Relaxed crystal structures

CoNi2Bi2S2 (I212121), relaxed in r2SCAN+rVV10:
{"group": "I2_12_12_1", "cell": {"a": 8.051, "b": 7.939, "c": 7.818}, "sites": [["Co", "4a", 0.2631, 0, 0.25], ["Ni", "4b", 0.25, 0.2522, 0], ["Ni", "4c", 0, 0.25, 0.2727], ["Bi", "8d", 0.0036, 0.0051, -0.0007], ["S", "8d", 0.2669, 0.2706, 0.2748]]}

BiCo2SbS2 (P21), relaxed in r2SCAN+rVV10:
{"group": "P2_1", "cell": {"a": 5.875, "b": 5.876, "c": 5.879, "beta": 90.5}, "sites": [["Co", "2a", 0.9729, 0.978, 0.7352], ["Co", "2a", 0.5166, 0.0219, 0.2205], ["Bi", "2a", 0.6338, 0.6311, 0.3822], ["Sb", "2a", 0.8727, 0.3699, 0.8794], ["S", "2a", 0.3772, 0.3749, 0.124], ["S", "2a", 0.1218, 0.6198, 0.6321]]}

BiNiFeSbS2 (P21), relaxed in r2SCAN+rVV10:
{"group": "P2_1", "cell": {"a": 5.999, "b": 6.033, "c": 6.025, "beta": 90.94}, "sites": [["Fe", "2a", 0.9621, 0.979, 0.7246], ["Ni", "2a", 0.5153, 0.0247, 0.219], ["Bi", "2a", 0.6304, 0.635, 0.3818], ["Sb", "2a", 0.8758, 0.3754, 0.8808], ["S", "2a", 0.3803, 0.3745, 0.1253], ["S", "2a", 0.1186, 0.6201, 0.6369]]}

BiSc2ZrS2 (P-3m1), relaxed in r2SCAN:
{"group": "P-3m1", "cell": {"a": 3.84, "c": 9.558}, "sites": [["Bi", "1a", 0, 0, 0], ["Sc", "2d", "1/3", "2/3", 0.2096], ["S", "2d", "1/3", "2/3", 0.6546], ["Zr", "1b", 0, 0, 0.5]]}

NaY2BiS2 (P-3m1), relaxed in r2SCAN:
{"group": "P-3m1", "cell": {"a": 4.164, "c": 10.262}, "sites": [["Bi", "1a", 0, 0, 0], ["Y", "2d", "1/3", "2/3", 0.1924], ["S", "2d", "1/3", "2/3", 0.6715], ["Na", "1b", 0, 0, 0.5]]}

Ca4Y7Bi4NbS8 (P3m1), relaxed in r2SCAN:
{"group": "P3m1", "cell": {"a": 8.19, "c": 10.179}, "sites": [["Bi", "1a", 0, 0, 0], ["Bi", "3d", 0.5085, 0.4915, 0.0077], ["Nb", "1c", "2/3", "1/3", 0.2059], ["Y", "3d", 0.1668, 0.8332, 0.1893], ["S", "1b", "1/3", "2/3", 0.3419], ["S", "3d", 0.8333, 0.1667, 0.3414], ["Ca", "1a", 0, 0, 0.5004], ["Ca", "3d", 0.5019, 0.4981, 0.4973], ["S", "1c", "2/3", "1/3", 0.6572], ["S", "3d", 0.169, 0.831, 0.66], ["Y", "1b", "1/3", "2/3", 0.8246], ["Y", "3d", 0.8339, 0.1661, 0.8088]]}

Ca3Bi2Sc3S4 (P-3m1), relaxed in r2SCAN:
{"group": "P-3m1", "cell": {"a": 4.025, "c": 19.981}, "sites": [["Sc", "1a", 0, 0, 0], ["Bi", "2d", "1/3", "2/3", 0.091], ["Sc", "2d", "1/3", "2/3", 0.8185], ["S", "2c", 0, 0, 0.2531], ["Ca", "2d", "1/3", "2/3", 0.3368], ["S", "2d", "1/3", "2/3", 0.5822], ["Ca", "1b", 0, 0, 0.5]]}

Ca12Bi8Sc11NbS16 (P-3m1), relaxed in r2SCAN+rVV10:
{"group": "P-3m1", "cell": {"a": 7.993, "c": 19.969}, "sites": [["Nb", "1a", 0, 0, 0], ["Sc", "3e", 0.5, 0, 0], ["Bi", "2d", "1/3", "2/3", 0.9088], ["Bi", "6i", 0.166, 0.834, 0.0908], ["Sc", "2d", "1/3", "2/3", 0.1811], ["Sc", "6i", 0.834, 0.166, 0.1825], ["S", "2c", 0, 0, 0.2535], ["S", "6i", 0.4999, 0.5001, 0.2534], ["Ca", "2d", "1/3", "2/3", 0.6628], ["Ca", "6i", 0.1667, 0.8333, 0.3372], ["S", "2d", "1/3", "2/3", 0.4179], ["S", "6i", 0.8333, 0.1667, 0.4179], ["Ca", "1b", 0, 0, 0.5], ["Ca", "3f", 0.5, 0, 0.5]]}

Ca16Bi12Sc15NbS20 (R3m), relaxed in r2SCAN+rVV10:
{"group": "R3m", "cell": {"a": 8.065, "c": 80.007}, "sites": [["Bi", "3a", 0, 0, 0], ["Bi", "9b", 0.5019, 0.4981, 0.0002], ["Sc", "3a", 0, 0, 0.6902], ["Sc", "9b", 0.5001, 0.4999, 0.6891], ["Bi", "3a", 0, 0, 0.3783], ["Bi", "9b", 0.5038, 0.4962, 0.3788], ["Nb", "3a", 0, 0, 0.0696], ["Sc", "9b", 0.4998, 0.5002, 0.0675], ["S", "3a", 0, 0, 0.7517], ["S", "9b", 0.5031, 0.4969, 0.7519], ["Ca", "3a", 0, 0, 0.4394], ["Ca", "9b", 0.502, 0.498, 0.4389], ["S", "3a", 0, 0, 0.1259], ["S", "9b", 0.5005, 0.4995, 0.1258], ["Ca", "3a", 0, 0, 0.8128], ["Ca", "9b", 0.5001, 0.4999, 0.8129], ["S", "3a", 0, 0, 0.4999], ["S", "9b", 0.5, 0.5, 0.4999], ["Ca", "3a", 0, 0, 0.1868], ["Ca", "9b", 0.5001, 0.4999, 0.1868], ["S", "3a", 0, 0, 0.874], ["S", "9b", 0.5, 0.5, 0.874], ["Ca", "3a", 0, 0, 0.5606], ["Ca", "9b", 0.5, 0.5, 0.5606], ["S", "3a", 0, 0, 0.2481], ["S", "9b", 0.5001, 0.4999, 0.2481], ["Sc", "3a", 0, 0, 0.9326], ["Sc", "9b", 0.5002, 0.4998, 0.9325], ["Bi", "3a", 0, 0, 0.6216], ["Bi", "9b", 0.5007, 0.4993, 0.6217], ["Sc", "3a", 0, 0, 0.3112], ["Sc", "9b", 0.5004, 0.4996, 0.3108]]}

Ca16Bi12Sc15TaS20 (R3m), relaxed in r2SCAN+rVV10:
{"group": "R3m", "cell": {"a": 8.058, "c": 79.978}, "sites": [["Bi", "3a", 0, 0, 0], ["Bi", "9b", 0.5026, 0.4974, 0.0003], ["Sc", "3a", 0, 0, 0.6907], ["Sc", "9b", 0.5006, 0.4994, 0.689], ["Bi", "3a", 0, 0, 0.3784], ["Bi", "9b", 0.5057, 0.4943, 0.379], ["Ta", "3a", 0, 0, 0.0701], ["Sc", "9b", 0.5005, 0.4995, 0.0675], ["S", "3a", 0, 0, 0.7516], ["S", "9b", 0.5013, 0.4987, 0.7516], ["Ca", "3a", 0, 0, 0.439], ["Ca", "9b", 0.5026, 0.4974, 0.4387], ["S", "3a", 0, 0, 0.1259], ["S", "9b", 0.5002, 0.4998, 0.1256], ["Ca", "3a", 0, 0, 0.8125], ["Ca", "9b", 0.5003, 0.4997, 0.8127], ["S", "3a", 0, 0, 0.4998], ["S", "9b", 0.4999, 0.5001, 0.4998], ["Ca", "3a", 0, 0, 0.1867], ["Ca", "9b", 0.5001, 0.4999, 0.1867], ["S", "3a", 0, 0, 0.8739], ["S", "9b", 0.5, 0.5, 0.8739], ["Ca", "3a", 0, 0, 0.5606], ["Ca", "9b", 0.5, 0.5, 0.5606], ["S", "3a", 0, 0, 0.248], ["S", "9b", 0.5001, 0.4999, 0.2481], ["Sc", "3a", 0, 0, 0.9326], ["Sc", "9b", 0.5002, 0.4998, 0.9324], ["Bi", "3a", 0, 0, 0.6216], ["Bi", "9b", 0.5009, 0.4991, 0.6217], ["Sc", "3a", 0, 0, 0.3114], ["Sc", "9b", 0.5004, 0.4996, 0.3107]]}
